Relaxed point defects in Ga2O3 (R-3c)

Each is one defect in a periodic cell, named by the atoms that it adds and removes. Nearby atoms may have rearranged, and its site needn't be the most stable one. Unless it was free, the lattice is the bulk crystal's, which may come from another functional.

One Ga vacancy (Ga31O48, charge -3), loosely relaxed in r2SCAN+rVV10:
79
Lattice="-4.9754 -8.6176 0 -9.9508 0 0 -4.9754 -2.8725 -8.9336" pbc="T T T"
Ga -14.927 -8.618 -8.655
Ga -9.939 -8.636 -8.636
Ga -12.459 -4.308 -8.634
Ga -7.454 -4.29 -8.634
O -11.704 -8.714 -7.868
O -6.5 -5.778 -7.867
O -11.645 -2.738 -7.866
O -13.959 -10.05 -7.814
O -8.972 -10.068 -7.828
O -16.65 -8.736 -7.813
O -14.17 -7.062 -7.813
O -9.205 -7.05 -7.807
O -11.456 -5.739 -7.808
O -14.183 -4.428 -7.827
O -9.192 -4.445 -7.806
O -6.697 -2.735 -7.826
Ga -12.42 -7.175 -6.984
Ga -7.479 -7.166 -6.984
Ga -9.953 -2.893 -6.984
Ga -4.974 -2.873 -6.77
Ga -17.399 -10.042 -6.426
Ga -12.457 -10.048 -6.426
Ga -14.922 -5.764 -6.426
Ga -9.952 -5.747 -6.353
O -10.775 -10.122 -5.693
O -5.752 -4.273 -5.693
O -13.327 -2.847 -5.693
O -15.663 -10.174 -5.599
O -13.212 -8.482 -5.599
O -8.219 -8.48 -5.593
O -15.904 -7.201 -5.598
O -10.908 -7.222 -5.577
O -13.183 -5.881 -5.592
O -8.195 -5.838 -5.578
O -10.75 -4.182 -5.578
O -8.45 -2.878 -5.591
Ga -14.927 -8.618 -4.751
Ga -9.945 -8.791 -4.722
Ga -12.587 -4.229 -4.721
Ga -7.318 -4.217 -4.719
Ga -12.411 -7.167 -4.183
Ga -7.492 -7.165 -4.183
Ga -9.95 -2.903 -4.182
O -6.485 -8.602 -3.359
O -14.159 -7.315 -3.359
O -11.652 -5.636 -3.351
O -9.007 -4.326 -3.35
O -9.208 -1.312 -3.358
O -11.483 -8.61 -3.345
O -9.195 -7.269 -3.349
O -6.704 -5.638 -3.344
O -3.905 -4.37 -3.289
O -11.664 -2.982 -3.343
O -6.805 -3.049 -3.286
O -4.216 -1.197 -3.287
Ga -4.956 -5.698 -2.574
Ga -7.432 -1.476 -2.572
Ga -2.539 -1.441 -2.574
Ga -9.951 -5.744 -2.533
Ga -9.931 -8.64 -1.958
Ga -12.465 -4.316 -1.958
Ga -7.457 -4.28 -1.957
Ga -14.927 -8.618 -1.95
O -13.194 -8.759 -1.138
O -8.209 -8.723 -1.076
O -10.697 -7.066 -1.115
O -5.721 -7.05 -1.138
O -13.398 -5.766 -1.077
O -8.437 -5.733 -1.114
O -5.724 -4.454 -1.095
O -10.717 -4.441 -1.116
O -8.246 -2.751 -1.075
O -3.234 -2.733 -1.094
O -10.94 -1.429 -1.137
O -5.97 -1.435 -1.092
Ga -12.44 -7.208 -0.297
Ga -7.44 -7.172 -0.297
Ga -9.973 -2.856 -0.297
Ga -4.976 -2.873 -0.315

One Ga vacancy (Ga31O48, charge -1, atomic moments summing to 1.7 μB), loosely relaxed in r2SCAN+rVV10:
79
Lattice="-4.9754 -8.6176 0 -9.9508 0 0 -4.9754 -2.8725 -8.9336" pbc="T T T"
Ga -14.925 -8.619 -8.629
Ga -9.941 -8.637 -8.619
Ga -12.457 -4.305 -8.618
Ga -7.452 -4.294 -8.621
O -11.702 -8.712 -7.869
O -6.501 -5.78 -7.868
O -11.644 -2.738 -7.868
O -13.953 -10.054 -7.813
O -8.972 -10.065 -7.825
O -16.653 -8.738 -7.815
O -14.167 -7.057 -7.816
O -9.206 -7.047 -7.816
O -11.454 -5.739 -7.816
O -14.18 -4.432 -7.825
O -9.194 -4.447 -7.814
O -6.699 -2.74 -7.82
Ga -12.426 -7.176 -6.992
Ga -7.477 -7.174 -6.993
Ga -9.948 -2.888 -6.991
Ga -4.971 -2.872 -6.784
Ga -17.398 -10.034 -6.424
Ga -12.463 -10.05 -6.423
Ga -14.915 -5.77 -6.424
Ga -9.954 -5.749 -6.374
O -10.78 -10.139 -5.673
O -5.734 -4.268 -5.672
O -13.336 -2.835 -5.677
O -15.663 -10.182 -5.595
O -13.206 -8.477 -5.593
O -8.231 -8.482 -5.585
O -15.911 -7.196 -5.593
O -10.923 -7.2 -5.577
O -13.178 -5.868 -5.583
O -8.209 -5.865 -5.58
O -10.721 -4.181 -5.576
O -8.443 -2.888 -5.583
Ga -9.979 -8.745 -4.781
Ga -14.928 -8.617 -4.763
Ga -7.346 -4.28 -4.792
Ga -12.526 -4.218 -4.787
Ga -12.426 -7.165 -4.192
Ga -7.48 -7.18 -4.192
Ga -9.943 -2.885 -4.192
O -6.484 -8.608 -3.353
O -14.163 -7.31 -3.354
O -9.205 -7.304 -3.353
O -9.204 -1.305 -3.353
O -11.469 -8.608 -3.348
O -11.676 -5.611 -3.349
O -6.712 -5.622 -3.35
O -3.898 -4.408 -3.314
O -8.963 -4.311 -3.349
O -11.669 -2.995 -3.348
O -6.856 -3.027 -3.32
O -4.187 -1.177 -3.31
Ga -4.99 -5.753 -2.529
Ga -9.951 -5.745 -2.51
Ga -7.467 -1.407 -2.525
Ga -2.478 -1.443 -2.533
Ga -14.93 -8.616 -1.937
Ga -9.957 -8.618 -1.917
Ga -12.43 -4.304 -1.917
Ga -7.465 -4.324 -1.913
O -13.196 -8.752 -1.127
O -8.219 -8.74 -1.093
O -5.729 -7.05 -1.129
O -10.713 -7.05 -1.115
O -8.445 -5.758 -1.116
O -13.409 -5.747 -1.095
O -10.693 -4.438 -1.119
O -5.717 -4.441 -1.13
O -8.223 -2.752 -1.1
O -3.248 -2.735 -1.124
O -10.935 -1.436 -1.13
O -5.966 -1.447 -1.123
Ga -12.454 -7.193 -0.282
Ga -7.447 -7.192 -0.28
Ga -9.953 -2.853 -0.283
Ga -4.975 -2.873 -0.296

One Ga vacancy (Ga31O48, charge +1), loosely relaxed in r2SCAN+rVV10:
79
Lattice="-4.9754 -8.6176 0 -9.9508 0 0 -4.9754 -2.8725 -8.9336" pbc="T T T"
Ga -14.913 -8.618 -8.643
Ga -9.975 -8.643 -8.56
Ga -12.433 -4.278 -8.604
Ga -7.429 -4.324 -8.613
O -16.661 -8.732 -7.854
O -11.732 -8.707 -7.885
O -6.49 -5.804 -7.876
O -11.632 -2.72 -7.859
O -13.951 -10.064 -7.834
O -8.955 -10.059 -7.85
O -14.154 -7.051 -7.818
O -9.199 -7.063 -7.836
O -11.454 -5.737 -7.821
O -9.173 -4.46 -7.838
O -14.165 -4.434 -7.838
O -6.706 -2.756 -7.836
Ga -12.431 -7.169 -6.992
Ga -7.464 -7.198 -6.997
Ga -9.923 -2.889 -7.009
Ga -4.973 -2.881 -6.798
Ga -17.393 -10.054 -6.428
Ga -12.452 -10.034 -6.426
Ga -14.931 -5.771 -6.426
Ga -9.923 -5.766 -6.425
O -10.752 -10.101 -5.735
O -5.722 -4.268 -5.663
O -13.326 -2.871 -5.672
O -15.654 -10.2 -5.587
O -13.206 -8.456 -5.591
O -8.241 -8.518 -5.576
O -15.916 -7.214 -5.593
O -10.946 -7.151 -5.584
O -8.204 -5.893 -5.586
O -10.63 -4.186 -5.597
O -8.403 -2.87 -5.568
O -13.212 -5.824 -5.53
Ga -12.375 -4.233 -4.919
Ga -10.024 -8.683 -4.839
Ga -14.928 -8.627 -4.78
Ga -7.356 -4.306 -4.85
Ga -7.479 -7.198 -4.206
Ga -12.457 -7.143 -4.18
Ga -9.922 -2.877 -4.191
O -6.523 -8.652 -3.351
O -9.211 -7.375 -3.367
O -14.201 -7.292 -3.351
O -6.685 -5.588 -3.356
O -11.74 -5.536 -3.361
O -8.881 -4.282 -3.365
O -11.754 -3.041 -3.374
O -6.49 -2.819 -3.387
O -11.481 -8.57 -3.346
O -5.034 -2.797 -3.262
O -4.409 -1.434 -3.338
O -9.189 -1.311 -3.346
Ga -9.925 -5.753 -2.576
Ga -2.515 -1.477 -2.515
Ga -7.465 -1.359 -2.478
Ga -5.088 -5.894 -2.397
Ga -14.952 -8.679 -1.932
Ga -10.005 -8.569 -1.894
Ga -7.492 -4.349 -1.895
Ga -12.295 -4.313 -1.849
O -8.248 -8.793 -1.156
O -8.441 -5.81 -1.151
O -13.439 -5.698 -1.216
O -5.727 -4.451 -1.17
O -3.259 -2.802 -1.178
O -8.184 -2.742 -1.155
O -13.212 -8.733 -1.124
O -5.741 -7.116 -1.086
O -10.745 -6.999 -1.146
O -10.595 -4.427 -1.139
O -10.949 -1.487 -1.14
O -5.961 -1.41 -1.092
Ga -12.469 -7.167 -0.298
Ga -7.476 -7.237 -0.278
Ga -4.978 -2.875 -0.319
Ga -9.902 -2.847 -0.271

One Ga vacancy (Ga31O48, charge -2, atomic moments summing to 0.9 μB), loosely relaxed in r2SCAN+rVV10:
79
Lattice="-4.9754 -8.6176 0 -9.9508 0 0 -4.9754 -2.8725 -8.9336" pbc="T T T"
Ga -14.926 -8.616 -8.642
Ga -9.944 -8.634 -8.632
Ga -12.457 -4.307 -8.627
Ga -7.454 -4.296 -8.627
O -11.707 -8.714 -7.871
O -6.499 -5.778 -7.862
O -11.647 -2.738 -7.865
O -13.958 -10.055 -7.818
O -8.974 -10.065 -7.828
O -16.654 -8.734 -7.812
O -14.169 -7.058 -7.814
O -9.207 -7.05 -7.808
O -11.455 -5.739 -7.81
O -14.181 -4.429 -7.826
O -9.194 -4.445 -7.81
O -6.699 -2.74 -7.829
Ga -12.422 -7.175 -6.987
Ga -7.48 -7.167 -6.985
Ga -9.954 -2.892 -6.985
Ga -4.973 -2.871 -6.789
Ga -17.398 -10.039 -6.427
Ga -12.46 -10.049 -6.429
Ga -14.919 -5.764 -6.423
Ga -9.953 -5.744 -6.361
O -10.777 -10.13 -5.69
O -5.742 -4.266 -5.68
O -13.333 -2.837 -5.683
O -15.662 -10.175 -5.598
O -13.209 -8.481 -5.598
O -8.225 -8.484 -5.584
O -15.906 -7.202 -5.597
O -10.915 -7.21 -5.579
O -13.183 -5.876 -5.587
O -8.202 -5.845 -5.575
O -10.743 -4.181 -5.575
O -8.449 -2.88 -5.59
Ga -9.971 -8.764 -4.765
Ga -14.925 -8.618 -4.756
Ga -12.567 -4.227 -4.74
Ga -7.331 -4.238 -4.745
Ga -12.418 -7.167 -4.186
Ga -7.48 -7.167 -4.19
Ga -9.946 -2.897 -4.188
O -6.491 -8.607 -3.356
O -14.16 -7.314 -3.357
O -11.652 -5.633 -3.351
O -8.983 -4.326 -3.352
O -9.211 -1.309 -3.355
O -11.471 -8.612 -3.346
O -9.196 -7.308 -3.349
O -6.706 -5.63 -3.346
O -3.897 -4.374 -3.294
O -11.661 -2.99 -3.343
O -6.822 -3.027 -3.302
O -4.199 -1.196 -3.302
Ga -4.962 -5.713 -2.561
Ga -7.453 -1.449 -2.552
Ga -9.949 -5.749 -2.523
Ga -2.496 -1.451 -2.543
Ga -14.927 -8.614 -1.945
Ga -9.957 -8.628 -1.927
Ga -12.452 -4.317 -1.943
Ga -7.455 -4.296 -1.941
O -13.194 -8.756 -1.134
O -8.218 -8.734 -1.094
O -10.705 -7.055 -1.112
O -5.726 -7.049 -1.138
O -13.403 -5.761 -1.083
O -8.441 -5.744 -1.119
O -10.707 -4.441 -1.117
O -5.721 -4.446 -1.109
O -8.237 -2.752 -1.085
O -3.237 -2.734 -1.104
O -10.933 -1.429 -1.129
O -5.966 -1.44 -1.103
Ga -12.447 -7.201 -0.289
Ga -7.444 -7.18 -0.296
Ga -9.965 -2.858 -0.292
Ga -4.975 -2.875 -0.304

One Ga vacancy (Ga31O48, atomic moments summing to 0.9 μB), loosely relaxed in r2SCAN+rVV10:
79
Lattice="-4.9754 -8.6176 0 -9.9508 0 0 -4.9754 -2.8725 -8.9336" pbc="T T T"
Ga -9.946 -8.59 -8.666
Ga -14.892 -8.632 -8.621
Ga -12.435 -4.282 -8.61
Ga -7.443 -4.285 -8.623
O -8.935 -9.995 -7.886
O -11.673 -8.735 -7.862
O -11.626 -2.709 -7.874
O -13.923 -10.073 -7.799
O -16.644 -8.703 -7.847
O -14.132 -7.061 -7.811
O -9.177 -7.038 -7.831
O -11.436 -5.74 -7.817
O -6.458 -5.716 -7.765
O -9.174 -4.45 -7.819
O -6.644 -2.788 -7.761
O -14.182 -4.409 -7.745
Ga -12.375 -7.2 -6.987
Ga -7.463 -7.158 -6.976
Ga -9.932 -2.902 -6.99
Ga -4.88 -2.769 -6.883
Ga -17.344 -10.001 -6.454
Ga -12.439 -10.075 -6.399
Ga -14.847 -5.841 -6.421
Ga -9.928 -5.756 -6.377
O -10.742 -10.196 -5.67
O -13.298 -2.806 -5.728
O -15.637 -10.185 -5.589
O -13.187 -8.499 -5.59
O -8.213 -8.48 -5.591
O -15.893 -7.208 -5.585
O -10.885 -7.216 -5.569
O -13.119 -5.901 -5.616
O -8.172 -5.833 -5.573
O -10.712 -4.184 -5.583
O -8.409 -2.915 -5.561
O -5.454 -4.399 -5.194
Ga -9.963 -8.778 -4.757
Ga -12.519 -4.233 -4.842
Ga -14.906 -8.625 -4.744
Ga -7.417 -4.289 -4.648
Ga -12.418 -7.169 -4.188
Ga -7.505 -7.206 -4.177
Ga -9.99 -2.885 -4.18
O -4.562 -4.39 -4.007
O -6.489 -8.623 -3.35
O -14.171 -7.304 -3.365
O -9.228 -7.284 -3.355
O -11.788 -3.036 -3.356
O -11.487 -8.605 -3.346
O -6.819 -5.667 -3.284
O -11.772 -5.542 -3.345
O -9.023 -4.293 -3.318
O -6.855 -3.041 -3.261
O -9.225 -1.326 -3.334
O -4.219 -1.175 -3.292
Ga -5.058 -5.764 -2.582
Ga -9.973 -5.751 -2.531
Ga -7.463 -1.417 -2.523
Ga -2.531 -1.429 -2.549
Ga -14.941 -8.631 -1.939
Ga -9.955 -8.614 -1.931
Ga -7.494 -4.302 -1.858
Ga -12.322 -4.283 -1.849
O -13.433 -5.687 -1.23
O -5.706 -4.433 -1.156
O -13.213 -8.74 -1.114
O -8.208 -8.738 -1.071
O -5.722 -7.058 -1.125
O -10.72 -7.023 -1.139
O -8.452 -5.758 -1.085
O -10.648 -4.417 -1.077
O -3.256 -2.767 -1.145
O -10.946 -1.457 -1.118
O -5.968 -1.423 -1.103
O -8.226 -2.723 -1.049
Ga -12.456 -7.164 -0.336
Ga -7.435 -7.184 -0.276
Ga -4.982 -2.854 -0.305
Ga -9.937 -2.831 -0.247

One Ga vacancy (Ga31O48, charge +3), loosely relaxed in r2SCAN+rVV10:
79
Lattice="-4.9754 -8.6176 0 -9.9508 0 0 -4.9754 -2.8725 -8.9336" pbc="T T T"
Ga -9.967 -8.661 -8.561
Ga -14.94 -8.639 -8.624
Ga -12.422 -4.312 -8.613
Ga -7.433 -4.329 -8.591
O -9.217 -7.074 -7.858
O -11.46 -5.771 -7.851
O -6.502 -5.823 -7.882
O -14.15 -4.506 -7.865
O -11.657 -2.75 -7.867
O -13.97 -10.095 -7.82
O -9.019 -10.086 -7.765
O -16.689 -8.766 -7.83
O -11.688 -8.771 -7.762
O -14.155 -7.079 -7.831
O -9.188 -4.464 -7.847
O -6.687 -2.751 -7.756
Ga -12.447 -7.182 -6.982
Ga -7.487 -7.219 -7.01
Ga -9.968 -2.911 -7.004
Ga -4.929 -3.011 -6.888
Ga -9.951 -5.775 -6.464
Ga -17.414 -10.076 -6.395
Ga -12.547 -10.056 -6.444
Ga -14.945 -5.822 -6.428
O -5.75 -4.298 -5.683
O -13.361 -2.908 -5.68
O -15.662 -10.224 -5.578
O -13.206 -8.483 -5.569
O -8.267 -8.532 -5.562
O -15.937 -7.238 -5.587
O -10.96 -7.151 -5.58
O -8.245 -5.958 -5.607
O -10.63 -4.204 -5.603
O -13.22 -5.845 -5.544
O -8.385 -2.891 -5.528
O -10.82 -10.209 -5.394
Ga -7.427 -4.419 -4.932
Ga -12.373 -4.25 -4.914
Ga -14.94 -8.646 -4.772
Ga -9.97 -8.502 -4.729
Ga -7.449 -7.204 -4.189
Ga -12.494 -7.124 -4.168
Ga -9.92 -2.889 -4.17
O -6.12 -2.32 -4.085
O -4.888 -2.597 -3.507
O -11.77 -5.529 -3.355
O -6.687 -5.533 -3.378
O -8.878 -4.307 -3.366
O -11.735 -3.043 -3.373
O -6.499 -8.638 -3.328
O -11.467 -8.513 -3.315
O -14.217 -7.284 -3.335
O -9.176 -7.332 -3.319
O -9.18 -1.304 -3.342
O -4.249 -1.295 -3.328
Ga -9.964 -5.743 -2.565
Ga -2.44 -1.48 -2.483
Ga -5.094 -5.874 -2.398
Ga -7.512 -1.243 -2.436
Ga -14.965 -8.642 -1.915
Ga -7.548 -4.422 -1.856
Ga -9.968 -8.544 -1.825
Ga -12.314 -4.324 -1.839
O -13.46 -5.71 -1.176
O -5.751 -4.417 -1.233
O -3.279 -2.807 -1.214
O -8.159 -2.744 -1.23
O -5.964 -1.44 -1.18
O -8.22 -8.8 -1.111
O -13.242 -8.717 -1.078
O -5.756 -7.083 -1.061
O -10.758 -6.996 -1.124
O -8.453 -5.841 -1.096
O -10.603 -4.439 -1.14
O -10.937 -1.469 -1.11
Ga -12.477 -7.169 -0.261
Ga -9.901 -2.868 -0.296
Ga -4.978 -2.89 -0.334
Ga -7.473 -7.253 -0.249

One Ga vacancy (Ga31O48, charge +2, atomic moments summing to 0.9 μB), loosely relaxed in r2SCAN+rVV10:
79
Lattice="-4.9754 -8.6176 0 -9.9508 0 0 -4.9754 -2.8725 -8.9336" pbc="T T T"
Ga -14.922 -8.625 -8.626
Ga -12.435 -4.278 -8.596
Ga -7.427 -4.327 -8.596
Ga -9.972 -8.653 -8.548
O -11.726 -8.71 -7.873
O -6.496 -5.811 -7.874
O -11.638 -2.728 -7.852
O -13.948 -10.072 -7.817
O -8.963 -10.07 -7.832
O -16.667 -8.747 -7.834
O -14.155 -7.054 -7.822
O -9.21 -7.066 -7.845
O -11.459 -5.74 -7.84
O -9.176 -4.461 -7.84
O -14.168 -4.449 -7.846
O -6.709 -2.752 -7.825
Ga -12.438 -7.169 -6.992
Ga -7.469 -7.208 -7.003
Ga -9.934 -2.893 -7.002
Ga -4.975 -2.898 -6.799
Ga -17.403 -10.07 -6.406
Ga -12.465 -10.037 -6.414
Ga -14.937 -5.778 -6.42
Ga -9.938 -5.765 -6.447
O -10.749 -10.076 -5.718
O -5.747 -4.27 -5.669
O -13.341 -2.896 -5.665
O -15.653 -10.211 -5.578
O -13.211 -8.457 -5.586
O -8.251 -8.531 -5.557
O -15.928 -7.22 -5.588
O -10.964 -7.13 -5.591
O -8.229 -5.938 -5.598
O -10.62 -4.186 -5.598
O -13.219 -5.826 -5.529
O -8.385 -2.88 -5.536
Ga -7.4 -4.383 -4.895
Ga -12.361 -4.244 -4.913
Ga -14.93 -8.632 -4.777
Ga -10.035 -8.614 -4.843
Ga -7.474 -7.219 -4.198
Ga -12.478 -7.134 -4.175
Ga -9.912 -2.877 -4.176
O -6.317 -2.669 -3.537
O -9.215 -7.374 -3.361
O -6.697 -5.574 -3.368
O -11.751 -5.535 -3.355
O -8.877 -4.299 -3.364
O -11.741 -3.044 -3.371
O -4.97 -2.737 -3.377
O -4.354 -1.453 -3.367
O -6.511 -8.654 -3.341
O -11.469 -8.55 -3.342
O -14.21 -7.287 -3.343
O -9.176 -1.306 -3.341
Ga -9.947 -5.753 -2.577
Ga -2.454 -1.483 -2.483
Ga -7.475 -1.307 -2.457
Ga -5.096 -5.885 -2.397
Ga -14.949 -8.666 -1.928
Ga -9.997 -8.531 -1.87
Ga -7.53 -4.403 -1.873
Ga -12.305 -4.325 -1.846
O -8.246 -8.804 -1.162
O -13.457 -5.701 -1.199
O -5.742 -4.417 -1.225
O -3.272 -2.807 -1.2
O -8.16 -2.747 -1.198
O -13.213 -8.732 -1.108
O -5.748 -7.1 -1.086
O -10.758 -6.99 -1.128
O -8.459 -5.837 -1.13
O -10.599 -4.43 -1.134
O -10.939 -1.478 -1.121
O -5.949 -1.408 -1.131
Ga -7.476 -7.254 -0.261
Ga -12.478 -7.162 -0.271
Ga -9.895 -2.852 -0.269
Ga -4.981 -2.878 -0.314
